Relaxed structures from a DFT study of OH adsorbed on Si0.5Ge0.5(100)-(2×1), with one H on each dimer atom

They can include metastable forms and reference structures, such as a clean host or a free molecule. Learned potentials proposed many of the starting structures, and made any amorphous part.

A slab (Ge28H25OSi28, net moment 1 μB), relaxed in r2SCAN+rVV10 with the first 32 atoms held:
82
Lattice="11.0667 0 0 0 11.0667 0 0 0 28" pbc="T T F"
H 3.598 0.842 5.015
H 9.121 0.841 5.006
H 4.704 1.916 5.021
H 10.257 1.954 5.036
H 0.807 3.582 5.037
H 6.372 3.599 5.017
H 1.93 4.685 5.029
H 7.483 4.721 5.046
H 9.133 6.326 5.044
H 3.584 6.371 5
H 4.724 7.489 5.036
H 10.237 7.505 5.044
H 0.831 9.102 5.049
H 6.342 9.119 5.042
H 1.928 10.234 5.017
H 7.467 10.225 5.018
Ge 2.767 0 5.959
Ge 8.3 0 5.959
Si 0 2.767 5.959
Ge 5.533 2.767 5.959
Ge 2.767 5.533 5.959
Si 8.3 5.533 5.959
Si 0 8.3 5.959
Si 5.533 8.3 5.959
Si 1.383 1.383 7.343
Ge 6.917 1.383 7.343
Si 4.15 4.15 7.343
Ge 9.683 4.15 7.343
Si 1.383 6.917 7.343
Si 6.917 6.917 7.343
Ge 4.15 9.683 7.343
Ge 9.683 9.683 7.343
Si 2.742 2.8 8.674
Si 0.037 5.517 8.704
Ge 5.529 5.538 8.723
Ge 2.753 8.279 8.741
Si 8.265 8.285 8.688
Si 5.543 11.062 8.713
Ge 11.064 0.046 8.759
Ge 8.335 2.738 8.787
Ge 4.143 1.407 10.025
Ge 9.646 6.877 10.026
Si 1.374 4.131 10.099
Si 6.933 4.164 10.054
Si 1.397 9.705 10.054
Ge 6.898 9.659 10.127
Si 9.716 1.398 10.231
Ge 4.157 6.922 10.226
Ge 5.574 2.813 11.422
Si 8.245 5.505 11.411
Ge 11.05 8.326 11.36
Si 2.771 11.062 11.359
Si 0.066 2.772 11.547
Ge 2.709 5.483 11.595
Si 5.538 8.334 11.618
Ge 8.331 11.025 11.598
Si 1.458 1.295 12.814
Si 6.97 6.879 12.839
Si 4.075 9.776 12.841
Ge 6.842 1.388 12.932
Ge 9.671 4.215 12.854
Ge 1.285 6.989 12.919
Si 9.776 9.611 12.901
Ge 4.205 4.106 12.957
Si 4.986 0.453 14.117
Ge 3.255 2.184 14.14
Si 10.524 6.056 14.131
Ge 8.798 7.791 14.118
Ge 2.25 8.888 14.116
Si 0.497 10.603 14.055
Si 5.564 5.612 14.23
Ge 8.321 2.768 14.265
O 4.627 6.758 14.981
H 9.271 1.855 15.085
H 6.339 4.831 15.241
H 5.336 0.044 15.509
H 10.867 5.667 15.531
H 8.381 8.161 15.549
H 0.157 11.007 15.451
H 2.825 2.514 15.58
H 2.603 8.583 15.58
H 4.003 6.466 15.651

A slab (Ge28H25OSi28, net moment 1 μB), relaxed in r2SCAN+rVV10 with the first 32 atoms held:
82
Lattice="11.0667 0 0 0 11.0667 0 0 0 28" pbc="T T F"
H 3.598 0.842 5.015
H 9.121 0.841 5.006
H 4.704 1.916 5.021
H 10.257 1.954 5.036
H 0.807 3.582 5.037
H 6.372 3.599 5.017
H 1.93 4.685 5.029
H 7.483 4.721 5.046
H 9.133 6.326 5.044
H 3.584 6.371 5
H 4.724 7.489 5.036
H 10.237 7.505 5.044
H 0.831 9.102 5.049
H 6.342 9.119 5.042
H 1.928 10.234 5.017
H 7.467 10.225 5.018
Ge 2.767 0 5.959
Ge 8.3 0 5.959
Si 0 2.767 5.959
Ge 5.533 2.767 5.959
Ge 2.767 5.533 5.959
Si 8.3 5.533 5.959
Si 0 8.3 5.959
Si 5.533 8.3 5.959
Si 1.383 1.383 7.343
Ge 6.917 1.383 7.343
Si 4.15 4.15 7.343
Ge 9.683 4.15 7.343
Si 1.383 6.917 7.343
Si 6.917 6.917 7.343
Ge 4.15 9.683 7.343
Ge 9.683 9.683 7.343
Si 2.725 2.807 8.675
Si 0.054 5.509 8.705
Ge 5.548 5.528 8.721
Ge 2.737 8.284 8.741
Si 8.255 8.306 8.689
Si 5.55 11.046 8.714
Ge 0.004 0.03 8.759
Ge 8.326 2.758 8.786
Ge 4.118 1.383 9.985
Ge 9.662 6.898 9.981
Si 1.372 4.127 10.139
Si 6.952 4.184 10.095
Si 1.373 9.679 10.091
Si 9.723 1.407 10.189
Ge 4.156 6.914 10.185
Ge 6.905 9.667 10.172
Ge 5.534 2.781 11.366
Si 8.312 5.577 11.406
Ge 11.01 8.292 11.413
Si 2.765 11.051 11.355
Ge 8.346 0.029 11.598
Si 0.032 2.746 11.56
Ge 2.747 5.5 11.6
Si 5.507 8.296 11.61
Si 1.464 1.289 12.818
Si 6.947 6.856 12.844
Si 4.08 9.768 12.828
Ge 6.833 1.439 12.92
Ge 9.659 4.217 12.856
Ge 1.307 6.974 12.933
Si 9.762 9.662 12.908
Ge 4.224 4.076 12.951
Si 5.008 0.443 14.092
Ge 3.275 2.164 14.139
Si 6.063 5.073 14.119
Ge 2.268 8.877 14.125
Si 0.515 10.599 14.073
Ge 7.78 3.321 14.151
Ge 8.349 8.242 14.172
Si 0.013 5.508 14.274
O 1.145 4.527 14.989
H 7.533 9.019 15.228
H 10.271 6.199 15.323
H 5.361 0.031 15.482
H 5.726 5.479 15.515
H 0.172 11.014 15.466
H 2.886 2.451 15.597
H 8.181 2.975 15.598
H 2.666 8.546 15.572
H 0.846 3.904 15.655

A slab (Ge28H25OSi28, net moment 1 μB), relaxed in r2SCAN+rVV10 with the first 32 atoms held:
82
Lattice="11.0667 0 0 0 11.0667 0 0 0 28" pbc="T T F"
H 3.598 0.842 5.015
H 9.121 0.841 5.006
H 4.704 1.916 5.021
H 10.257 1.954 5.036
H 0.807 3.582 5.037
H 6.372 3.599 5.017
H 1.93 4.685 5.029
H 7.483 4.721 5.046
H 9.133 6.326 5.044
H 3.584 6.371 5
H 4.724 7.489 5.036
H 10.237 7.505 5.044
H 0.831 9.102 5.049
H 6.342 9.119 5.042
H 1.928 10.234 5.017
H 7.467 10.225 5.018
Ge 2.767 0 5.959
Ge 8.3 0 5.959
Si 0 2.767 5.959
Ge 5.533 2.767 5.959
Ge 2.767 5.533 5.959
Si 8.3 5.533 5.959
Si 0 8.3 5.959
Si 5.533 8.3 5.959
Si 1.383 1.383 7.343
Ge 6.917 1.383 7.343
Si 4.15 4.15 7.343
Ge 9.683 4.15 7.343
Si 1.383 6.917 7.343
Si 6.917 6.917 7.343
Ge 4.15 9.683 7.343
Ge 9.683 9.683 7.343
Si 2.723 2.809 8.674
Si 0.05 5.512 8.702
Ge 5.54 5.519 8.72
Ge 2.747 8.296 8.743
Si 8.258 8.303 8.689
Si 5.554 11.042 8.716
Ge 0.011 0.04 8.76
Ge 8.314 2.747 8.786
Ge 4.118 1.383 9.979
Ge 9.664 6.897 9.986
Si 1.367 4.128 10.135
Si 6.911 4.143 10.096
Si 1.415 9.725 10.093
Si 9.705 1.392 10.191
Ge 4.173 6.928 10.183
Ge 6.91 9.664 10.175
Si 2.8 0.032 11.406
Ge 5.502 2.736 11.415
Si 8.274 5.54 11.361
Ge 11.057 8.324 11.361
Si 0.002 2.757 11.542
Ge 2.741 5.521 11.578
Si 5.536 8.284 11.625
Ge 8.362 11.064 11.618
Si 1.409 1.31 12.816
Ge 9.633 4.229 12.84
Si 4.097 9.747 12.838
Ge 6.853 1.41 12.941
Ge 4.215 4.118 12.946
Si 6.995 6.838 12.852
Ge 1.297 6.984 12.914
Si 9.781 9.6 12.909
Si 6.072 5.078 14.12
Si 10.544 6.033 14.113
Ge 8.82 7.762 14.118
Ge 2.266 8.871 14.121
Si 0.506 10.586 14.068
Ge 2.738 2.69 14.232
Ge 7.782 3.319 14.154
Si 5.498 10.998 14.235
O 6.436 9.846 14.978
H 1.808 3.561 15.113
H 4.737 0.711 15.259
H 5.728 5.481 15.515
H 10.886 5.635 15.51
H 0.161 10.994 15.463
H 8.194 2.987 15.6
H 8.455 8.085 15.573
H 2.655 8.53 15.569
H 7.039 10.131 15.669
